Relaxed structures from a DFT study of CH3O adsorbed on Si/Ti-terminated Ti5Si3(0001)

They can include metastable forms and reference structures, such as a clean host or a free molecule. Learned potentials proposed many of the starting structures, and made any amorphous part.

A slab (CH3OSi36Ti54, net moment 1.7 μB), relaxed in rev-vdW-DF2 with the first 48 atoms held:
95
Lattice="12.894 0 0 -6.447 11.1665 0 0 0 22.5" pbc="T T F"
Si 6.447 0.807 6
Si 2.525 1.458 6
Si 10.369 1.458 6
Ti 0 1.858 6
Ti 4.838 2.793 6
Ti 8.056 2.793 6
Si 0 4.529 6
Si 3.922 5.18 6
Si 8.972 5.18 6
Ti 6.447 5.58 6
Ti -1.609 6.515 6
Ti 1.609 6.515 6
Si 6.447 8.251 6
Si -2.525 8.902 6
Si 2.525 8.902 6
Ti 0 9.303 6
Ti -4.838 10.237 6
Ti 4.838 10.237 6
Ti 4.298 0 7.276
Ti 8.596 0 7.276
Ti -2.149 3.722 7.276
Ti 2.149 3.722 7.276
Ti -4.298 7.444 7.276
Ti 4.298 7.444 7.276
Ti 1.609 0.929 8.552
Ti 11.285 0.929 8.552
Ti 6.447 1.864 8.552
Si 3.922 2.264 8.552
Si 8.972 2.264 8.552
Si 0 2.915 8.552
Ti 4.838 4.651 8.552
Ti 8.056 4.651 8.552
Ti 0 5.586 8.552
Si -2.525 5.987 8.552
Si 2.525 5.987 8.552
Si 6.447 6.637 8.552
Ti -1.609 8.373 8.552
Ti 1.609 8.373 8.552
Ti 6.447 9.308 8.552
Si -3.922 9.709 8.552
Si 3.922 9.709 8.552
Si 0 10.36 8.552
Ti 4.298 0 9.829
Ti 8.596 0 9.829
Ti -2.149 3.722 9.829
Ti 2.149 3.722 9.829
Ti -4.298 7.444 9.829
Ti 4.298 7.444 9.829
Si 6.447 0.761 11.12
Si 2.547 1.471 11.079
Si 10.345 1.472 11.08
Ti 0 1.824 11.084
Ti 4.862 2.807 11.081
Ti 8.032 2.807 11.079
Si 0 4.493 11.117
Si 3.881 5.204 11.12
Si 9.012 5.203 11.12
Ti 6.447 5.553 11.081
Ti -1.575 6.535 11.058
Ti 1.575 6.535 11.057
Si 6.447 8.225 11.079
Si -2.557 8.921 11.118
Si 2.556 8.92 11.117
Ti 0 9.263 11.058
Ti -4.868 10.255 11.084
Ti 4.867 10.255 11.084
Ti 4.25 0.02 12.534
Ti 8.644 0.017 12.534
Ti 2.141 3.671 12.534
Ti 10.755 3.672 12.534
Ti 4.339 7.477 12.534
Ti 8.555 7.476 12.534
Ti 1.618 0.934 13.471
Ti 11.278 0.933 13.471
Ti 6.448 1.893 13.475
Ti 4.862 4.638 13.476
Ti 8.032 4.636 13.475
Ti 0 5.659 13.484
Si -2.581 5.954 13.543
Si 2.582 5.954 13.541
Ti -1.546 8.337 13.483
Ti 1.547 8.338 13.484
Ti 6.448 9.299 13.471
Si 0 10.425 13.543
Si 3.956 2.284 13.707
Si 8.939 2.283 13.703
Si 0 2.893 13.691
Si 6.447 6.598 13.707
Si -3.94 9.719 13.687
Si 3.942 9.72 13.691
O 0 7.445 14.593
C 0.002 7.447 16.035
H -0.9 6.929 16.4
H 0.903 6.925 16.397
H 0.005 8.489 16.396

A slab (CH3OSi36Ti54, net moment 3.7 μB), relaxed in rev-vdW-DF2 with the first 48 atoms held:
95
Lattice="12.894 0 0 -6.447 11.1665 0 0 0 22.5" pbc="T T F"
Si 6.447 0.807 6
Si 2.525 1.458 6
Si 10.369 1.458 6
Ti 0 1.858 6
Ti 4.838 2.793 6
Ti 8.056 2.793 6
Si 0 4.529 6
Si 3.922 5.18 6
Si 8.972 5.18 6
Ti 6.447 5.58 6
Ti -1.609 6.515 6
Ti 1.609 6.515 6
Si 6.447 8.251 6
Si -2.525 8.902 6
Si 2.525 8.902 6
Ti 0 9.303 6
Ti -4.838 10.237 6
Ti 4.838 10.237 6
Ti 4.298 0 7.276
Ti 8.596 0 7.276
Ti -2.149 3.722 7.276
Ti 2.149 3.722 7.276
Ti -4.298 7.444 7.276
Ti 4.298 7.444 7.276
Ti 1.609 0.929 8.552
Ti 11.285 0.929 8.552
Ti 6.447 1.864 8.552
Si 3.922 2.264 8.552
Si 8.972 2.264 8.552
Si 0 2.915 8.552
Ti 4.838 4.651 8.552
Ti 8.056 4.651 8.552
Ti 0 5.586 8.552
Si -2.525 5.987 8.552
Si 2.525 5.987 8.552
Si 6.447 6.637 8.552
Ti -1.609 8.373 8.552
Ti 1.609 8.373 8.552
Ti 6.447 9.308 8.552
Si -3.922 9.709 8.552
Si 3.922 9.709 8.552
Si 0 10.36 8.552
Ti 4.298 0 9.829
Ti 8.596 0 9.829
Ti -2.149 3.722 9.829
Ti 2.149 3.722 9.829
Ti -4.298 7.444 9.829
Ti 4.298 7.444 9.829
Si 6.447 0.771 11.117
Si 2.565 1.481 11.119
Si 10.328 1.481 11.12
Ti 0 1.83 11.081
Ti 4.872 2.813 11.059
Ti 8.021 2.813 11.057
Si 0 4.503 11.08
Si 3.89 5.199 11.118
Si 9.003 5.197 11.117
Ti 6.447 5.541 11.059
Ti -1.58 6.533 11.084
Ti 1.579 6.533 11.083
Si 6.447 8.205 11.119
Si -2.549 8.916 11.08
Si 2.547 8.915 11.08
Ti 0 9.269 11.084
Ti -4.862 10.252 11.079
Ti 4.862 10.252 11.081
Ti -2.109 3.755 12.534
Ti 2.109 3.753 12.534
Ti -4.25 7.461 12.534
Ti 4.251 7.464 12.534
Ti -2.139 11.117 12.534
Ti 2.141 11.116 12.534
Ti 1.585 0.914 13.475
Ti 11.308 0.916 13.476
Ti 6.447 1.936 13.484
Si 3.866 2.232 13.544
Si 9.028 2.232 13.542
Ti 4.901 4.615 13.483
Ti 7.994 4.615 13.484
Ti 0 5.58 13.472
Si 6.447 6.703 13.544
Ti -1.614 8.376 13.471
Ti 1.615 8.376 13.472
Ti 6.447 9.337 13.475
Si 0 2.877 13.706
Si -2.506 5.997 13.691
Si 2.508 5.996 13.687
Si -3.954 9.727 13.702
Si 3.955 9.728 13.706
Si 0 10.339 13.691
O 6.447 3.722 14.593
C 6.446 3.722 16.035
H 5.551 3.189 16.396
H 7.354 3.214 16.398
H 6.431 4.763 16.397
